Relaxed structures: Pbcn FeAl3Si2(001) on P4/nmm SrHBr(001)

1 cell of FeAl3Si2(001) on 2 of SrHBr(001), with [010] along [110]; the film is strained by −0.9% and −0.9% in the plane and +0.6% along its normal. The learned potential PET-MAD placed the film on the substrate, for up to three pairs of terminations. DFT then relaxed up to 6 Å on each side of the interface, with the rest of the substrate held and the rest of the film rigid, and the same atoms of each slab alone.

The interface (18 Al, 12 Br, 6 Fe, 12 H, 12 Si and 12 Sr atoms), relaxed in r2SCAN+rVV10:
72
Lattice="4.2132 4.2132 0 -4.2132 4.2132 0 0 0 50.4" pbc="T T F"
Br -2.107 4.216 7.685
Br 2.106 4.216 7.685
Sr 0.001 2.108 8.961
Sr 0.001 6.322 8.961
H 0.002 0.003 10.298
H 2.102 2.108 10.297
H 0.002 4.216 10.298
H 2.102 6.321 10.297
Sr -2.113 4.215 11.648
Sr 2.1 4.215 11.648
Br 0 2.107 12.825
Br 0 6.32 12.825
Br -2.107 4.213 15.021
Br 2.107 4.213 15.021
Sr 0 2.107 16.183
Sr 0 6.32 16.183
H 0 0 17.544
H -2.107 2.107 17.544
H 2.107 2.107 17.544
H 0 4.213 17.544
Sr -2.107 4.213 18.905
Sr 2.107 4.213 18.905
Br 0 2.107 20.068
Br 0 6.32 20.068
Br -2.107 4.213 22.264
Br 2.107 4.213 22.264
Sr 0.002 2.109 23.416
Sr 0.003 6.321 23.416
H -2.102 2.109 24.742
H -4.209 4.216 24.745
H 0.004 4.216 24.742
H -2.102 6.322 24.745
Sr -2.102 4.218 26.085
Sr 2.114 4.215 26.086
Br -0.005 2.126 27.269
Br 0.022 6.313 27.271
Al 2.317 3.946 29.961
Al -2.417 4.477 29.97
Al -1.28 2.182 31.276
Al 0.001 5.111 31.278
Si 1.252 2.188 31.569
Si 0.021 7.643 31.572
Fe 2.09 4.242 32.457
Fe -2.15 4.269 32.47
Si -0.068 3.549 33.302
Si 1.372 6.325 33.304
Al -0.081 0.948 33.487
Al -1.231 6.311 33.487
Al -2.224 4.192 34.791
Al 2.008 4.168 34.787
Al -0.145 3.21 36.076
Al 1.04 6.251 36.08
Si -0.148 0.645 36.242
Si -1.526 6.242 36.242
Fe -2.271 4.123 37.146
Fe 1.944 4.123 37.146
Si -1.524 2.03 38.053
Si -0.146 4.854 38.052
Al 1.038 2.041 38.214
Al -0.145 7.421 38.212
Al -2.231 4.16 39.494
Al 1.984 4.166 39.498
Al -1.217 2.078 40.745
Al -0.104 5.177 40.744
Si 1.338 2.103 40.939
Si -0.081 7.729 40.939
Fe -2.121 4.231 41.826
Fe 2.051 4.274 41.83
Si -0.031 3.468 42.616
Si 1.286 6.367 42.616
Al -0.024 0.897 42.884
Al -1.284 6.367 42.888

The strained slab of Pbcn FeAl3Si2(001) alone (18 Al, 6 Fe and 12 Si atoms), relaxed in r2SCAN+rVV10:
36
Lattice="4.2132 4.2132 0 -4.2132 4.2132 0 0 0 25.92" pbc="T T F"
Al 2.369 3.947 6.504
Al -2.448 4.547 6.504
Al -1.284 2.204 7.772
Al 0.021 5.113 7.773
Si 1.245 2.218 8.12
Si 0.035 7.642 8.123
Fe 2.107 4.247 8.983
Fe -2.15 4.291 8.984
Si -0.066 3.578 9.825
Si 1.395 6.331 9.826
Al -0.081 0.974 10.018
Al -1.211 6.316 10.016
Al -2.221 4.204 11.311
Al 2.017 4.175 11.312
Al -0.135 3.225 12.595
Al 1.05 6.266 12.598
Si -0.138 0.66 12.76
Si -1.516 6.256 12.761
Fe -2.261 4.138 13.665
Fe 1.953 4.138 13.665
Si -1.515 2.044 14.571
Si -0.136 4.869 14.571
Al 1.048 2.056 14.733
Al -0.136 7.436 14.73
Al -2.221 4.175 16.013
Al 1.994 4.18 16.017
Al -1.207 2.092 17.264
Al -0.095 5.191 17.262
Si 1.348 2.118 17.458
Si -0.071 7.743 17.458
Fe -2.112 4.246 18.345
Fe 2.061 4.289 18.349
Si -0.022 3.482 19.135
Si 1.295 6.381 19.134
Al -0.014 0.912 19.403
Al -1.275 6.382 19.406

The interface (18 Al, 12 Br, 6 Fe, 12 H, 12 Si and 12 Sr atoms), relaxed in r2SCAN+rVV10:
72
Lattice="4.2132 4.2132 0 -4.2132 4.2132 0 0 0 50.4" pbc="T T F"
Br -2.107 4.216 7.496
Br 2.106 4.216 7.496
Sr 0.001 2.108 8.772
Sr 0.001 6.322 8.772
H 0.002 0.003 10.11
H 2.102 2.108 10.109
H 0.002 4.216 10.11
H 2.102 6.321 10.109
Sr -2.113 4.215 11.459
Sr 2.1 4.215 11.459
Br 0 2.107 12.636
Br 0 6.32 12.636
Br -2.107 4.213 14.832
Br 2.107 4.213 14.832
Sr 0 2.107 15.994
Sr 0 6.32 15.994
H 0 0 17.355
H -2.107 2.107 17.355
H 2.107 2.107 17.355
H 0 4.213 17.355
Sr -2.107 4.213 18.717
Sr 2.107 4.213 18.717
Br 0 2.107 19.879
Br 0 6.32 19.879
Br -2.107 4.213 22.075
Br 2.107 4.213 22.075
Sr -0.005 2.114 23.246
Sr -0.005 6.329 23.196
H 4.204 4.203 24.556
H -0.006 4.25 24.564
H -2.092 6.333 24.56
H 2.075 6.33 24.56
Sr -2.117 4.231 25.889
Sr 2.095 4.23 25.904
Br -0.012 2.117 27.003
Br -0.016 6.363 27.119
Al -0.064 6.884 30.015
Al -1.378 3.975 30.07
Si -0.06 1.028 30.341
Si 1.239 3.985 30.337
Fe 2.043 6.046 31.136
Fe -2.211 6.089 31.135
Si -2.927 3.919 32.024
Si -0.12 5.351 31.998
Al -0.135 2.764 32.168
Al 2.938 3.901 32.186
Al -2.271 5.994 33.453
Al 1.952 5.986 33.453
Al -3.203 3.862 34.724
Al -0.185 5.051 34.717
Si -0.191 2.472 34.9
Si 2.645 3.855 34.901
Fe -2.314 5.95 35.805
Fe 1.901 5.949 35.805
Si -1.567 3.856 36.711
Si -0.189 6.68 36.711
Al -0.188 0.821 36.87
Al 0.996 3.868 36.873
Al -2.259 5.974 38.154
Al 1.927 6.006 38.156
Al -1.231 3.897 39.419
Al -0.153 7.038 39.416
Si -0.12 1.182 39.632
Si 1.348 3.929 39.628
Fe -2.151 6.074 40.492
Fe 2.024 6.112 40.491
Si -2.986 4.015 41.284
Si -0.033 5.277 41.273
Al -0.038 2.708 41.685
Al 2.872 4.007 41.688
Al 1.662 6.347 42.949
Al -1.89 5.705 42.956

The strained slab of Pbcn FeAl3Si2(001) alone (18 Al, 6 Fe and 12 Si atoms), relaxed in r2SCAN+rVV10:
36
Lattice="4.2132 4.2132 0 -4.2132 4.2132 0 0 0 25.92" pbc="T T F"
Al -1.384 4.002 6.498
Al -0.079 6.912 6.498
Si -0.074 1.074 6.787
Si 1.205 4.007 6.787
Fe -2.228 6.112 7.583
Fe 2.031 6.067 7.583
Si -2.93 3.944 8.461
Si -0.138 5.364 8.461
Al -0.155 2.789 8.629
Al 2.921 3.927 8.629
Al -2.289 6.015 9.902
Al 1.934 6.005 9.902
Al -3.22 3.88 11.171
Al -0.202 5.07 11.168
Si -0.207 2.489 11.35
Si 2.628 3.872 11.35
Fe -2.331 5.967 12.254
Fe 1.884 5.967 12.254
Si -1.584 3.874 13.16
Si -0.205 6.698 13.16
Al -0.205 0.839 13.319
Al 0.979 3.885 13.322
Al -2.276 5.992 14.603
Al 1.91 6.023 14.605
Al -1.248 3.914 15.868
Al -0.17 7.056 15.865
Si -0.137 1.2 16.081
Si 1.331 3.947 16.077
Fe -2.168 6.092 16.941
Fe 2.007 6.129 16.94
Si -3.002 4.033 17.733
Si -0.05 5.295 17.722
Al -0.055 2.725 18.135
Al 2.855 4.025 18.137
Al -1.907 5.722 19.405
Al 1.645 6.365 19.398

The interface (18 Al, 12 Br, 6 Fe, 12 H, 12 Si and 12 Sr atoms), relaxed in r2SCAN+rVV10:
72
Lattice="4.2132 4.2132 0 -4.2132 4.2132 0 0 0 50.4" pbc="T T F"
Br -2.107 4.216 7.111
Br 2.106 4.216 7.111
Sr 0.001 2.108 8.388
Sr 0.001 6.322 8.388
H 0.002 0.003 9.725
H 2.102 2.108 9.724
H 0.002 4.216 9.725
H 2.102 6.321 9.724
Sr -2.113 4.215 11.074
Sr 2.1 4.215 11.074
Br 0 2.107 12.251
Br 0 6.32 12.251
Br -2.107 4.213 14.447
Br 2.107 4.213 14.447
Sr 0 2.107 15.609
Sr 0 6.32 15.609
H 0 0 16.971
H -2.107 2.107 16.971
H 2.107 2.107 16.971
H 0 4.213 16.971
Sr -2.107 4.213 18.332
Sr 2.107 4.213 18.332
Br 0 2.107 19.494
Br 0 6.32 19.494
Br -2.107 4.213 21.69
Br 2.107 4.213 21.69
Sr 0.006 2.097 22.838
Sr 0.008 6.307 22.841
H -2.095 2.095 24.191
H 0.005 4.192 24.189
H -2.098 6.299 24.198
H 0.015 8.409 24.198
Sr -2.095 4.192 25.52
Sr 2.125 4.187 25.547
Br 0.005 2.106 26.784
Br 0.039 6.252 26.76
Al 2.47 4.203 29.157
Al 0.174 5.436 30.438
Al -1.027 2.551 30.461
Si 1.504 2.411 30.716
Si 0.321 7.977 30.724
Fe 2.344 4.604 31.549
Fe -1.875 4.597 31.552
Si 0.228 3.866 32.426
Si 1.618 6.661 32.44
Al 0.185 1.262 32.619
Al -0.98 6.664 32.596
Al -1.929 4.526 33.89
Al 2.275 4.501 33.893
Al 0.142 3.561 35.174
Al 1.326 6.602 35.177
Si 0.138 0.996 35.339
Si -1.239 6.593 35.34
Fe -1.985 4.474 36.243
Fe 2.23 4.474 36.244
Si 0.14 5.205 37.15
Si -1.238 2.381 37.15
Al 1.325 2.392 37.312
Al 0.141 7.772 37.309
Al -1.934 4.518 38.608
Al 2.263 4.528 38.584
Al -0.912 2.424 39.86
Al 0.208 5.52 39.894
Si 1.639 2.479 40.088
Si 0.209 8.088 40.067
Fe -1.839 4.596 40.943
Fe 2.363 4.615 40.88
Si 0.194 3.821 41.803
Si 1.598 6.766 41.763
Al 0.302 1.228 42.068
Al -0.997 6.667 42.084
Al 2.096 4.725 43.303

The strained slab of Pbcn FeAl3Si2(001) alone (18 Al, 6 Fe and 12 Si atoms), relaxed in r2SCAN+rVV10:
36
Lattice="4.2132 4.2132 0 -4.2132 4.2132 0 0 0 28" pbc="T T F"
Al 2.509 4.245 6.906
Al -1.009 2.492 8.187
Al 0.21 5.385 8.191
Si 1.552 2.383 8.453
Si 0.335 7.938 8.47
Fe -1.857 4.546 9.3
Fe 2.37 4.539 9.334
Si 0.245 3.809 10.166
Si 1.649 6.6 10.178
Al -0.951 6.604 10.349
Al 0.206 1.217 10.364
Al -1.915 4.465 11.639
Al 2.3 4.437 11.651
Al 0.157 3.495 12.929
Al 1.342 6.536 12.932
Si 0.154 0.93 13.094
Si -1.224 6.526 13.094
Fe -1.969 4.408 13.998
Fe 2.245 4.408 13.999
Si -1.223 2.315 14.905
Si 0.156 5.139 14.904
Al 1.34 2.326 15.067
Al 0.156 7.706 15.064
Al 2.278 4.462 16.339
Al -1.919 4.452 16.363
Al -0.897 2.358 17.615
Al 0.224 5.454 17.649
Si 1.655 2.413 17.843
Si 0.225 8.022 17.822
Fe 2.378 4.549 18.635
Fe -1.823 4.53 18.698
Si 1.614 6.7 19.518
Si 0.21 3.755 19.557
Al 0.318 1.162 19.823
Al -0.982 6.6 19.839
Al 2.111 4.659 21.058
